Relaxed point defects in AgMg2AlTe4 (I-42m)

Each is one defect in a periodic cell, named by the atoms that it adds and removes. Nearby atoms may have rearranged, and its site needn't be the most stable one. Unless it was free, the lattice is the bulk crystal's, which may come from another functional.

Li in place of one Mg atom (Ag16Al16LiMg31Te64, atomic moments summing to 0.6 μB), relaxed in r2SCAN+rVV10:
128
Lattice="0 -12.8043 -12.4136 -12.8043 0 -12.4136 12.8043 0 -12.4136" pbc="T T T"
Mg 3.173 -12.772 -34.123
Te 1.499 -11.247 -32.543
Al 0.032 -12.796 -31.058
Ag -3.164 -9.573 -31.033
Ag 3.197 -9.631 -31.031
Te 1.52 -7.92 -29.55
Te -1.512 -11.29 -29.541
Te 4.883 -11.294 -29.546
Mg -6.396 -9.608 -27.939
Mg 0.008 -9.602 -27.94
Te -4.722 -11.13 -26.326
Te 1.681 -11.125 -26.324
Te 8.08 -11.127 -26.339
Te -1.672 -8.08 -26.328
Te 4.726 -8.075 -26.327
Te 1.681 -4.725 -26.331
Ag -6.405 -12.801 -24.82
Ag 12.778 -12.771 -24.812
Al -3.199 -9.603 -24.832
Al 3.209 -9.603 -24.828
Al 9.621 -9.635 -24.809
Ag -6.405 -6.4 -24.819
Ag 0.005 -6.4 -24.824
Ag 6.407 -6.406 -24.817
Te 1.676 -1.665 -23.35
Te -8.082 -11.128 -23.342
Te -1.677 -11.126 -23.332
Te 4.732 -11.126 -23.328
Te 11.159 -11.098 -23.309
Te -4.725 -8.082 -23.333
Te 1.683 -8.081 -23.333
Te 8.079 -8.079 -23.344
Te -1.674 -4.724 -23.332
Te 4.721 -4.723 -23.341
Mg 9.63 -12.784 -21.757
Mg -6.416 -9.604 -21.733
Mg 0.003 -9.603 -21.728
Mg 6.426 -9.605 -21.73
Mg -3.202 -6.402 -21.728
Mg 3.208 -6.402 -21.731
Mg 9.623 -6.44 -21.702
Mg 0.003 -3.189 -21.731
Te -4.88 -11.277 -20.131
Te 1.529 -11.278 -20.124
Te 7.946 -11.277 -20.107
Te 11.322 -7.959 -20.143
Te -7.934 -7.928 -20.112
Te -1.523 -7.927 -20.125
Te 4.886 -7.93 -20.131
Te -4.875 -4.877 -20.121
Te 1.528 -4.876 -20.132
Te 7.929 -4.876 -20.14
Te -1.52 -1.519 -20.123
Te 4.876 -1.528 -20.142
Al 12.779 -6.412 -18.651
Ag -3.205 -9.603 -18.62
Ag 3.209 -9.601 -18.62
Al -6.405 -6.396 -18.628
Al 0.001 -6.399 -18.632
Al 6.405 -6.398 -18.642
Ag -3.195 -3.195 -18.621
Ag 3.202 -3.196 -18.626
Al -6.39 -0.001 -18.627
Te -1.519 -11.281 -17.134
Te 4.886 -11.282 -17.131
Te -4.881 -7.923 -17.13
Te 1.525 -7.924 -17.135
Te 7.93 -7.918 -17.138
Te -7.925 -4.876 -17.126
Te -1.525 -4.883 -17.129
Te 4.88 -4.877 -17.137
Te 11.286 -4.872 -17.122
Te -4.875 -1.527 -17.122
Te 1.522 -1.54 -17.116
Te 7.923 -1.53 -17.139
Mg 3.203 -12.8 -15.52
Mg -6.402 -9.596 -15.522
Mg 0.004 -9.603 -15.519
Mg -9.604 -6.404 -15.528
Mg -3.196 -6.408 -15.515
Mg 3.201 -6.403 -15.525
Mg 9.611 -6.399 -15.519
Mg -6.4 -3.203 -15.52
Mg -0.007 -3.21 -15.514
Mg 6.402 -3.204 -15.521
Mg -3.197 -0.001 -15.521
Mg 3.192 -0.007 -15.517
Te 1.686 -11.122 -13.915
Te -1.678 -8.09 -13.911
Te 4.733 -8.078 -13.927
Te -4.727 -4.73 -13.916
Te 1.674 -4.736 -13.898
Te 8.082 -4.725 -13.913
Te -8.074 -1.674 -13.92
Te -1.676 -1.681 -13.907
Te 4.723 -1.681 -13.911
Te 11.13 -1.673 -13.907
Al 3.191 -9.573 -12.404
Ag 0.025 -6.431 -12.384
Al -9.6 -3.194 -12.423
Al -3.204 -3.21 -12.416
Al 3.203 -3.205 -12.405
Al 9.602 -3.199 -12.41
Ag 0.002 0 -12.408
Ag 6.406 -0.002 -12.407
Te 1.645 -8.123 -10.898
Te -1.678 -4.738 -10.925
Te 4.722 -4.728 -10.906
Te -4.722 -1.679 -10.925
Te 1.679 -1.677 -10.915
Te 8.079 -1.68 -10.91
Li -0.004 -9.609 -9.322
Mg 3.166 -6.43 -9.343
Mg -6.404 -3.203 -9.325
Mg 0 -3.211 -9.316
Mg 6.401 -3.203 -9.309
Mg -3.202 -0.002 -9.318
Mg 3.208 0 -9.312
Te 1.526 -4.879 -7.712
Te -1.523 -1.525 -7.714
Te 4.884 -1.521 -7.706
Ag -3.199 -3.208 -6.211
Ag 3.199 -3.205 -6.21
Al -6.402 -0.008 -6.234
Al 0.005 -0.002 -6.217
Te 1.527 -1.521 -4.716
Mg 0.008 -3.198 -3.106
Mg -3.198 -0.002 -3.116

Cd in place of one Al atom (Ag6Al5CdMg12Te24, charge -1), relaxed in r2SCAN+rVV10:
48
Lattice="3.2011 -9.6032 -6.2068 3.2011 9.6032 -6.2068 9.6032 -3.2011 6.2068" pbc="T T T"
Mg 6.364 -3.217 -9.344
Te 4.78 -1.622 -7.827
Te 8.029 1.624 -7.816
Te 7.903 -4.843 -7.703
Te 11.263 -1.532 -7.733
Te 4.893 4.873 -7.724
Al 6.392 -6.372 -6.21
Ag 9.602 -3.2 -6.206
Ag 15.976 -3.215 -6.169
Cd 6.403 -0.005 -6.21
Al 12.772 -0.019 -6.208
Ag 3.236 3.223 -6.19
Al 6.407 6.39 -6.205
Te 7.954 -7.914 -4.763
Te 11.261 -4.905 -4.746
Te 4.88 -4.831 -4.729
Te 14.299 -1.514 -4.694
Te 11.271 1.505 -4.691
Te 7.921 4.869 -4.689
Te 4.888 7.91 -4.706
Te 8.023 -1.619 -4.587
Te 4.788 1.607 -4.579
Mg 6.416 -9.563 -3.141
Mg 3.239 -6.392 -3.137
Mg 9.596 -6.403 -3.115
Mg 6.441 -3.224 -3.073
Mg 12.78 -3.243 -3.129
Mg 9.634 -0.057 -3.068
Mg 3.185 0.034 -3.056
Mg 6.367 3.213 -3.071
Mg 12.805 3.188 -3.105
Te 11.085 -8.107 -1.509
Te 8.119 -4.743 -1.462
Te 4.724 -1.694 -1.499
Te 11.187 -1.691 -1.463
Te 1.63 1.689 -1.454
Te 8.096 1.674 -1.531
Te 11.126 4.715 -1.501
Ag 6.414 -6.393 0.008
Ag 12.76 -6.41 -0.047
Al 9.646 -3.205 0.011
Ag 6.43 -0.013 -0.037
Al 9.594 3.185 -0.01
Te 11.142 -4.73 1.533
Te 8.092 -1.69 1.496
Te 11.103 1.652 1.47
Mg 6.404 -3.206 3.099
Mg 9.596 0.002 3.107

Cd in place of one Al atom (Ag6Al5CdMg12Te24, charge +1, atomic moments summing to 1.3 μB), relaxed in r2SCAN+rVV10:
48
Lattice="3.2011 -9.6032 -6.2068 3.2011 9.6032 -6.2068 9.6032 -3.2011 6.2068" pbc="T T T"
Mg 6.385 -3.236 -9.362
Te 4.766 -1.66 -7.799
Te 8.063 1.669 -7.801
Te 7.914 -4.831 -7.68
Te 11.245 -1.545 -7.713
Te 4.878 4.871 -7.706
Cd 6.403 0 -6.278
Al 6.406 -6.411 -6.227
Ag 9.604 -3.191 -6.177
Ag 15.988 -3.198 -6.185
Al 12.777 -0.029 -6.223
Ag 3.245 3.226 -6.161
Te 7.941 -7.93 -4.741
Te 4.881 -4.862 -4.742
Te 11.258 -4.915 -4.739
Te 14.302 -1.537 -4.704
Te 11.288 1.514 -4.709
Te 7.938 4.884 -4.713
Te 4.868 7.924 -4.717
Te 8.008 -1.61 -4.58
Te 4.809 1.607 -4.579
Mg 6.406 -9.596 -3.14
Mg 3.191 -6.396 -3.141
Mg 9.591 -6.428 -3.108
Mg 6.392 -3.238 -3.061
Mg 12.769 -3.239 -3.133
Mg 3.175 -0.001 -3.063
Mg 9.646 -0.018 -3.067
Mg 6.404 3.248 -3.073
Te 11.103 -8.111 -1.498
Te 8.122 -4.732 -1.467
Te 4.731 -1.672 -1.486
Te 1.641 1.679 -1.478
Te 8.071 1.664 -1.526
Te 11.136 4.733 -1.506
Te 11.198 -1.674 -1.449
Al 9.596 3.192 -0.059
Ag 6.452 -6.372 0.021
Ag 12.761 -6.438 0
Al 3.203 -3.201 -0.001
Al 9.63 -3.181 0.017
Ag 6.423 -0.003 -0.009
Te 11.146 -4.733 1.499
Te 8.077 -1.68 1.498
Te 11.092 1.655 1.462
Mg 9.603 -6.403 3.097
Mg 6.405 -3.201 3.1
Mg 9.589 -0.015 3.102

Cd in place of one Al atom (Ag6Al5CdMg12Te24, atomic moments summing to 0.7 μB), relaxed in r2SCAN+rVV10:
48
Lattice="3.2011 -9.6032 -6.2068 3.2011 9.6032 -6.2068 9.6032 -3.2011 6.2068" pbc="T T T"
Mg 6.374 -3.204 -9.376
Te 4.751 -1.644 -7.839
Te 8.057 1.636 -7.812
Te 7.901 -4.819 -7.707
Te 11.25 -1.528 -7.735
Te 4.891 4.85 -7.713
Cd 6.393 -0.004 -6.296
Al 6.394 -6.373 -6.23
Ag 9.583 -3.167 -6.194
Ag 15.979 -3.199 -6.178
Al 12.777 -0.01 -6.237
Ag 3.257 3.2 -6.164
Al 6.408 6.387 -6.209
Te 7.952 -7.909 -4.779
Te 11.256 -4.899 -4.765
Te 4.88 -4.838 -4.737
Te 14.3 -1.505 -4.712
Te 11.288 1.509 -4.699
Te 7.938 4.873 -4.704
Te 4.885 7.921 -4.727
Te 7.995 -1.596 -4.569
Te 4.817 1.582 -4.556
Mg 6.418 -9.564 -3.169
Mg 3.238 -6.396 -3.151
Mg 12.779 -3.228 -3.162
Mg 9.591 -6.409 -3.133
Mg 6.413 -3.242 -3.059
Mg 9.654 -0.028 -3.066
Mg 6.394 3.249 -3.07
Mg 3.169 0.012 -3.042
Te 11.093 -8.092 -1.521
Te 8.131 -4.741 -1.475
Te 4.725 -1.692 -1.494
Te 11.203 -1.688 -1.462
Te 1.629 1.697 -1.469
Te 8.08 1.667 -1.532
Te 11.135 4.726 -1.51
Al 9.599 3.188 -0.053
Ag 6.445 -6.385 0.011
Ag 12.758 -6.421 -0.028
Al 9.645 -3.203 0.009
Ag 6.427 -0.019 -0.029
Te 11.147 -4.733 1.525
Te 8.091 -1.689 1.489
Te 11.1 1.651 1.462
Mg 9.615 -6.413 3.101
Mg 6.404 -3.199 3.094
Mg 9.586 -0.004 3.099

Zn in place of one Al atom (Ag6Al5Mg12Te24Zn, charge +1), loosely relaxed in r2SCAN+rVV10:
48
Lattice="3.2011 -9.6032 -6.2068 3.2011 9.6032 -6.2068 9.6032 -3.2011 6.2068" pbc="T T T"
Mg 6.38 -3.164 -9.336
Te 8.067 1.66 -7.851
Te 7.888 -4.898 -7.783
Te 4.756 -1.598 -7.804
Te 11.24 -1.465 -7.713
Te 4.926 4.818 -7.701
Zn 6.433 0.025 -6.845
Ag 9.916 -3.55 -6.581
Al 6.422 -6.406 -6.212
Al 12.792 0.012 -6.188
Al 6.364 6.344 -6.112
Te 7.978 -7.905 -4.757
Te 4.911 -4.82 -4.781
Te 14.356 -1.503 -4.748
Te 11.277 1.54 -4.691
Te 7.939 4.844 -4.657
Te 4.854 7.932 -4.707
Te 11.28 -4.887 -4.649
Te 7.43 -1.019 -4.487
Te 5.388 1.024 -4.481
Mg 6.422 -9.565 -3.199
Mg 3.257 -6.37 -3.2
Mg 12.839 -3.164 -3.162
Mg 9.574 -6.409 -3.079
Mg 12.814 3.18 -3.054
Mg 6.3 -3.211 -3.027
Mg 3.195 -0.116 -3.027
Mg 9.626 0.096 -3.024
Mg 6.516 3.183 -2.996
Mg 9.583 6.39 -3.04
Te 11.094 -8.084 -1.492
Te 8.08 -4.683 -1.517
Te 11.097 -1.736 -1.529
Te 1.724 1.678 -1.534
Te 11.132 4.711 -1.463
Te 4.68 -1.735 -1.375
Te 8.124 1.679 -1.36
Ag 12.461 0.291 -0.34
Ag 6.443 -6.358 0.018
Ag 12.738 -6.402 0.005
Al 9.579 -3.207 0.043
Ag 6.421 -0.056 0.021
Ag 0.027 0.023 -0.049
Al 9.64 3.221 0.087
Te 11.109 -4.735 1.525
Te 8.061 -1.711 1.546
Te 11.102 1.653 1.581
Mg 9.558 -0.035 3.15

Zn in place of one Al atom (Ag16Al15Mg32Te64Zn, charge -1), relaxed in r2SCAN+rVV10:
128
Lattice="0 -12.8043 -12.4136 -12.8043 0 -12.4136 12.8043 0 -12.4136" pbc="T T T"
Mg 3.177 -12.766 -34.119
Mg 0.039 -9.627 -34.119
Te 1.531 -11.274 -32.543
Ag 3.184 -9.621 -31.054
Al -6.375 -12.801 -31.036
Ag -3.172 -9.618 -30.989
Al 0.003 -6.427 -31.035
Te -1.521 -11.283 -29.521
Te 4.877 -11.28 -29.527
Te 1.527 -7.931 -29.525
Mg -9.597 -12.801 -27.927
Mg -3.178 -12.77 -27.949
Mg -6.391 -9.603 -27.935
Mg -0.033 -9.633 -27.947
Mg 6.396 -9.61 -27.932
Mg -3.197 -6.414 -27.933
Mg 3.196 -6.411 -27.931
Mg -0.001 -3.207 -27.926
Te -4.733 -11.132 -26.316
Te 1.688 -11.127 -26.332
Te 8.082 -11.124 -26.325
Te -1.67 -8.074 -26.314
Te 4.728 -8.078 -26.324
Te 1.683 -4.724 -26.325
Ag 6.406 -12.798 -24.816
Al -3.205 -9.6 -24.835
Al 3.2 -9.611 -24.84
Al 9.608 -9.608 -24.82
Ag -6.402 -6.403 -24.82
Ag 0.008 -6.402 -24.819
Ag 6.402 -6.402 -24.82
Al -3.203 -3.207 -24.826
Al 3.198 -3.197 -24.82
Ag 0 0.001 -24.802
Te -8.074 -11.128 -23.342
Te -1.679 -11.126 -23.334
Te 4.726 -11.122 -23.328
Te 11.12 -11.118 -23.323
Te -4.723 -8.082 -23.322
Te 1.686 -8.086 -23.333
Te 8.08 -8.079 -23.332
Te -1.674 -4.732 -23.339
Te 4.725 -4.726 -23.331
Te 1.687 -1.685 -23.323
Mg -3.206 -12.803 -21.729
Mg -6.411 -9.604 -21.723
Mg -0.002 -9.599 -21.729
Mg 6.414 -9.611 -21.721
Mg -9.604 -6.413 -21.721
Mg -3.2 -6.394 -21.723
Mg 3.197 -6.399 -21.724
Mg 9.61 -6.41 -21.722
Mg -6.395 -3.201 -21.724
Mg -0.033 -3.178 -21.704
Mg 6.394 -3.196 -21.723
Mg -3.176 -0.036 -21.703
Te -4.883 -11.284 -20.117
Te 1.526 -11.28 -20.122
Te 7.937 -11.274 -20.123
Te -7.926 -7.927 -20.109
Te -1.522 -7.923 -20.117
Te 4.883 -7.927 -20.128
Te 11.28 -7.931 -20.128
Te -4.882 -4.882 -20.112
Te 1.529 -4.876 -20.129
Te 7.925 -4.879 -20.129
Te -1.522 -1.526 -20.131
Te 4.872 -1.528 -20.129
Ag -3.188 -3.176 -18.655
Ag -3.205 -9.6 -18.613
Ag 3.204 -9.598 -18.612
Al -6.404 -6.404 -18.624
Al -0.003 -6.377 -18.624
Al 6.404 -6.403 -18.622
Ag -9.597 -3.203 -18.613
Ag 3.178 -3.181 -18.583
Ag 9.599 -3.204 -18.612
Zn 0.006 0 -18.621
Al 6.377 0 -18.624
Te -1.523 -11.282 -17.121
Te 4.886 -11.284 -17.126
Te -4.883 -7.923 -17.114
Te 1.516 -7.918 -17.126
Te 7.925 -7.923 -17.132
Te -7.922 -4.884 -17.113
Te -1.532 -4.873 -17.121
Te 4.881 -4.881 -17.136
Te 11.287 -4.885 -17.126
Te -4.877 -1.527 -17.113
Te 1.526 -1.527 -17.106
Te 7.918 -1.519 -17.126
Mg 0.002 -9.598 -15.513
Mg -3.196 -6.394 -15.52
Mg 3.201 -6.392 -15.523
Mg -6.396 -3.196 -15.518
Mg 0.031 -3.18 -15.54
Mg 6.396 -3.207 -15.521
Mg 3.186 -0.043 -15.534
Mg 9.598 -0.003 -15.514
Te 1.678 -11.127 -13.909
Te -1.683 -8.08 -13.913
Te 4.727 -8.077 -13.925
Te -4.728 -4.728 -13.911
Te 1.671 -4.734 -13.905
Te 8.082 -4.729 -13.92
Te -8.081 -1.681 -13.912
Te -1.684 -1.684 -13.919
Te 4.74 -1.678 -13.898
Te 11.128 -1.677 -13.909
Al 3.207 -9.597 -12.415
Ag -0.009 -6.403 -12.407
Al -3.198 -3.198 -12.426
Al 3.205 -3.209 -12.422
Ag -6.403 -0.007 -12.406
Ag 0.001 -0.002 -12.422
Te 1.676 -8.073 -10.929
Te -1.685 -4.722 -10.917
Te 4.722 -4.727 -10.908
Te -4.722 -1.684 -10.917
Te 1.681 -1.681 -10.92
Te 8.078 -1.677 -10.924
Mg 0.003 -3.208 -9.314
Mg 3.207 -0.003 -9.315
Te 1.525 -4.882 -7.701
Te -1.524 -1.526 -7.708
Te 4.887 -1.519 -7.703
Al 0.001 0 -6.21
Te 1.524 -1.523 -4.707

Zn in place of one Al atom (Ag16Al15Mg32Te64Zn, atomic moments summing to 0.7 μB), relaxed in r2SCAN+rVV10:
128
Lattice="0 -12.8043 -12.4136 -12.8043 0 -12.4136 12.8043 0 -12.4136" pbc="T T T"
Ag 0.001 -12.802 -37.23
Te 1.5 -11.305 -32.566
Ag 3.17 -9.636 -31.059
Ag -3.196 -9.609 -30.985
Zn 0.004 -12.8 -30.933
Te -1.542 -11.256 -29.518
Te 4.859 -11.287 -29.546
Te 1.52 -7.945 -29.544
Mg -3.18 -12.765 -27.927
Mg -6.394 -9.603 -27.934
Mg -0.027 -9.625 -27.927
Mg 6.394 -9.608 -27.934
Mg -3.195 -6.409 -27.933
Mg 3.2 -6.412 -27.934
Te -4.733 -11.121 -26.31
Te 1.685 -11.123 -26.323
Te 8.075 -11.13 -26.331
Te -1.673 -8.068 -26.31
Te 4.734 -8.074 -26.321
Te 1.678 -4.729 -26.332
Ag 0.003 -12.8 -24.819
Ag 6.393 -12.79 -24.805
Al -3.202 -9.595 -24.825
Al 3.205 -9.603 -24.829
Ag 0.014 -6.407 -24.804
Ag 6.406 -6.399 -24.794
Te -8.073 -11.123 -23.349
Te -1.678 -11.124 -23.33
Te 4.722 -11.119 -23.318
Te 11.126 -11.125 -23.337
Te -4.728 -8.072 -23.328
Te 1.687 -8.083 -23.323
Te 8.087 -8.084 -23.329
Te -1.676 -4.727 -23.348
Te 4.721 -4.718 -23.332
Te 1.682 -1.676 -23.337
Mg -9.601 -12.789 -21.723
Mg -3.199 -12.8 -21.722
Mg -12.793 -9.606 -21.721
Mg -6.4 -9.611 -21.732
Mg 0 -9.603 -21.725
Mg 6.409 -9.602 -21.717
Mg -3.19 -6.4 -21.732
Mg 3.201 -6.395 -21.72
Mg 9.607 -6.407 -21.718
Mg -0.01 -3.195 -21.723
Mg 6.398 -3.198 -21.721
Mg -3.198 -0.013 -21.721
Te -4.878 -11.278 -20.118
Te 1.528 -11.276 -20.119
Te 7.933 -11.275 -20.121
Te -7.929 -7.931 -20.124
Te -1.52 -7.921 -20.122
Te 4.88 -7.922 -20.125
Te 11.277 -7.931 -20.118
Te -4.871 -4.872 -20.123
Te 1.53 -4.871 -20.124
Te 7.927 -4.877 -20.126
Te -1.492 -1.493 -20.15
Te 4.875 -1.529 -20.122
Al 0.001 -12.803 -18.631
Al 6.413 -12.799 -18.627
Ag -3.194 -9.602 -18.61
Ag 3.207 -9.595 -18.604
Al -6.4 -6.401 -18.612
Al 0.004 -6.389 -18.631
Al 6.403 -6.398 -18.626
Ag -9.601 -3.191 -18.608
Ag -3.166 -3.164 -18.646
Ag 3.192 -3.188 -18.574
Ag 9.599 -3.205 -18.602
Te -1.519 -11.283 -17.126
Te 4.885 -11.281 -17.126
Te -4.874 -7.926 -17.122
Te 1.52 -7.918 -17.127
Te 7.92 -7.916 -17.128
Te -7.925 -4.875 -17.123
Te -1.514 -4.855 -17.133
Te 4.884 -4.879 -17.131
Te 11.286 -4.884 -17.127
Te -4.855 -1.514 -17.131
Te 1.545 -1.542 -17.103
Te 7.92 -1.52 -17.126
Mg 3.205 -12.802 -15.523
Mg 0.002 -9.599 -15.523
Mg -3.194 -6.39 -15.521
Mg 3.199 -6.392 -15.523
Mg -6.389 -3.196 -15.52
Mg 0.032 -3.175 -15.514
Mg 6.396 -3.198 -15.519
Mg 3.181 -0.032 -15.514
Te 1.678 -11.126 -13.923
Te -1.674 -8.073 -13.916
Te 4.727 -8.074 -13.927
Te -4.725 -4.727 -13.908
Te 1.679 -4.732 -13.897
Te 8.08 -4.727 -13.926
Te -8.072 -1.674 -13.919
Te -1.678 -1.675 -13.91
Te 4.736 -1.678 -13.896
Te 11.129 -1.676 -13.922
Al -3.198 -9.606 -12.421
Al 3.204 -9.599 -12.429
Ag -0.01 -6.391 -12.392
Ag 6.403 -6.401 -12.411
Al -9.604 -3.196 -12.422
Al -3.198 -3.195 -12.416
Al 3.207 -3.204 -12.411
Al 9.602 -3.201 -12.428
Ag -6.393 -0.009 -12.394
Te 1.677 -8.074 -10.934
Te -1.683 -4.718 -10.908
Te 4.73 -4.731 -10.913
Te -4.719 -1.681 -10.908
Te 1.681 -1.678 -10.917
Te 8.076 -1.676 -10.934
Mg 3.192 -6.403 -9.317
Mg 0.005 -3.199 -9.309
Mg 6.404 -3.193 -9.319
Mg 3.201 -0.002 -9.309
Te 1.528 -4.877 -7.704
Te -1.525 -1.527 -7.705
Te 4.885 -1.52 -7.708
Al 0.002 -6.409 -6.215
Al -6.411 -0.001 -6.216
Te 1.521 -1.519 -4.712
Mg 0 -3.202 -3.108
Mg -3.203 -0.001 -3.11

Sb in place of one Te atom (Ag6Al6Mg12SbTe23, charge +1), relaxed in r2SCAN+rVV10:
48
Lattice="3.2011 -9.6032 -6.2068 3.2011 9.6032 -6.2068 9.6032 -3.2011 6.2068" pbc="T T T"
Mg 9.591 -0.108 -9.392
Mg 6.283 3.211 -9.396
Mg 6.511 -3.183 -9.313
Sb 7.509 1.13 -7.966
Te 5.412 -0.97 -7.901
Te 11.238 -1.622 -7.803
Te 4.812 4.864 -7.772
Te 7.918 -4.817 -7.597
Al 6.373 -6.413 -6.208
Ag 9.653 -3.18 -6.14
Ag 3.243 3.28 -6.106
Al 6.561 0.189 -5.742
Te 14.284 -1.498 -4.864
Te 11.23 1.427 -4.777
Te 7.83 4.783 -4.757
Te 4.878 7.873 -4.838
Te 7.881 -7.927 -4.701
Te 4.889 -4.873 -4.681
Te 11.357 -4.837 -4.659
Te 8.013 -1.555 -4.534
Te 4.811 1.595 -4.495
Mg 9.604 -6.384 -3.197
Mg 9.572 6.319 -3.197
Mg 6.377 -3.201 -3.052
Mg 12.829 -3.066 -3.13
Mg 3.162 -0.043 -3
Mg 9.658 0.014 -2.964
Mg 6.395 3.243 -2.941
Te 11.05 -8.13 -1.627
Te 8.141 -4.714 -1.555
Te 11.118 4.694 -1.57
Te 4.743 -1.688 -1.46
Te 1.637 1.691 -1.491
Te 11.223 -1.642 -1.404
Te 8.099 1.692 -1.418
Al 9.528 -9.656 -0.148
Al 3.177 -3.259 -0.09
Ag 12.767 6.363 -0.068
Al 9.631 -3.189 -0.023
Ag 6.401 0.013 0.044
Al 9.648 3.234 0.028
Ag 6.672 -6.144 0.25
Ag 12.435 -6.785 0.294
Te 11.142 -4.71 1.493
Te 8.078 -1.72 1.478
Te 11.145 1.74 1.582
Mg 9.555 -6.438 3.007
Mg 9.608 -0.032 3.055

Sb in place of one Te atom (Ag16Al16Mg32SbTe63, charge -1), relaxed in r2SCAN+rVV10:
128
Lattice="0 -12.8043 -12.4136 -12.8043 0 -12.4136 12.8043 0 -12.4136" pbc="T T T"
Mg 3.161 -12.767 -34.098
Mg 0.038 -9.647 -34.095
Sb 1.562 -11.245 -32.555
Al 0.074 -12.738 -31.104
Ag 3.144 -9.667 -31.064
Ag -3.166 -9.617 -31.014
Al 0 -6.43 -31.034
Te -1.522 -11.315 -29.524
Te 4.884 -11.283 -29.527
Te 1.53 -7.924 -29.528
Mg -0.009 -9.619 -27.968
Mg -3.192 -12.8 -27.937
Mg -6.397 -9.602 -27.93
Mg 6.394 -9.616 -27.941
Mg -3.196 -6.407 -27.935
Mg 3.193 -6.411 -27.94
Mg -0.004 -3.21 -27.928
Te -4.72 -11.13 -26.329
Te 1.676 -11.133 -26.341
Te 8.07 -11.127 -26.334
Te -1.669 -8.086 -26.33
Te 4.723 -8.083 -26.33
Te 1.68 -4.736 -26.334
Al -9.599 -9.602 -24.811
Al -3.204 -9.598 -24.834
Al 3.196 -9.613 -24.842
Al 9.604 -9.623 -24.827
Ag -6.405 -6.406 -24.817
Ag -0.003 -6.401 -24.82
Ag 6.4 -6.405 -24.822
Al -3.201 -3.203 -24.827
Al 3.183 -3.203 -24.827
Ag 0.001 0.001 -24.806
Te -8.069 -11.139 -23.348
Te -1.683 -11.129 -23.332
Te 4.724 -11.125 -23.33
Te 11.122 -11.115 -23.332
Te -4.727 -8.087 -23.319
Te 1.683 -8.084 -23.332
Te 8.083 -8.08 -23.336
Te -1.674 -4.719 -23.324
Te 4.724 -4.724 -23.336
Te 1.691 -1.683 -23.334
Mg -6.434 -9.609 -21.72
Mg -0.004 -9.603 -21.728
Mg 6.414 -9.608 -21.723
Mg -9.602 -6.444 -21.716
Mg -3.203 -6.398 -21.726
Mg 3.198 -6.394 -21.723
Mg 9.606 -6.411 -21.714
Mg -6.395 -3.206 -21.725
Mg -0.007 -3.162 -21.714
Mg 6.396 -3.203 -21.716
Mg -3.161 -0.009 -21.713
Te -4.893 -11.29 -20.12
Te 1.522 -11.285 -20.12
Te 7.94 -11.281 -20.12
Te -7.932 -7.941 -20.088
Te -1.527 -7.929 -20.118
Te 4.881 -7.926 -20.122
Te 11.274 -7.921 -20.128
Te -4.87 -4.873 -20.115
Te 1.523 -4.868 -20.122
Te 7.924 -4.883 -20.121
Te -1.527 -1.531 -20.095
Te 4.884 -1.537 -20.13
Ag -3.213 -9.609 -18.617
Ag 3.203 -9.603 -18.612
Al -6.403 -6.408 -18.639
Al 0.001 -6.393 -18.628
Al 6.406 -6.403 -18.614
Ag -9.604 -3.214 -18.617
Ag -3.194 -3.197 -18.613
Ag 3.189 -3.176 -18.601
Ag 9.601 -3.207 -18.61
Al -6.388 -0.001 -18.628
Al 6.375 -0.01 -18.621
Te -1.525 -11.285 -17.123
Te 4.885 -11.288 -17.125
Te -4.883 -7.921 -17.119
Te 1.518 -7.924 -17.123
Te 7.932 -7.934 -17.128
Te -7.917 -4.887 -17.121
Te -1.523 -4.884 -17.119
Te 4.875 -4.877 -17.129
Te 11.286 -4.883 -17.127
Te -4.88 -1.527 -17.118
Te 1.494 -1.531 -17.11
Te 7.924 -1.525 -17.126
Mg 3.188 -0.017 -15.553
Mg 0.001 -9.607 -15.51
Mg -3.2 -6.403 -15.52
Mg 3.204 -6.399 -15.517
Mg -6.402 -3.203 -15.52
Mg 0.007 -3.199 -15.521
Mg 6.399 -3.201 -15.521
Mg -9.603 0 -15.511
Mg 9.595 -0.007 -15.515
Te 1.681 -11.127 -13.909
Te -1.688 -8.083 -13.916
Te 4.724 -8.081 -13.919
Te -4.725 -4.726 -13.912
Te 1.677 -4.729 -13.911
Te 8.079 -4.729 -13.914
Te -8.081 -1.691 -13.915
Te -1.681 -1.685 -13.912
Te 4.72 -1.677 -13.914
Te 11.128 -1.678 -13.911
Ag -0.005 -6.405 -12.412
Al -3.198 -3.202 -12.412
Al 3.208 -3.212 -12.418
Ag -6.399 -0.008 -12.418
Ag 0.002 -0.002 -12.412
Ag 6.403 -0.007 -12.407
Te 1.67 -8.075 -10.932
Te -1.684 -4.732 -10.915
Te 4.719 -4.732 -10.901
Te -4.729 -1.686 -10.916
Te 1.681 -1.687 -10.918
Te 8.087 -1.677 -10.91
Mg 0.005 -3.216 -9.309
Mg -3.211 -0.001 -9.309
Mg 3.204 -0.007 -9.314
Te 1.524 -4.894 -7.707
Te -1.525 -1.531 -7.711
Te 4.88 -1.528 -7.704
Al -0.003 -0.008 -6.208
Te 1.524 -1.528 -4.708
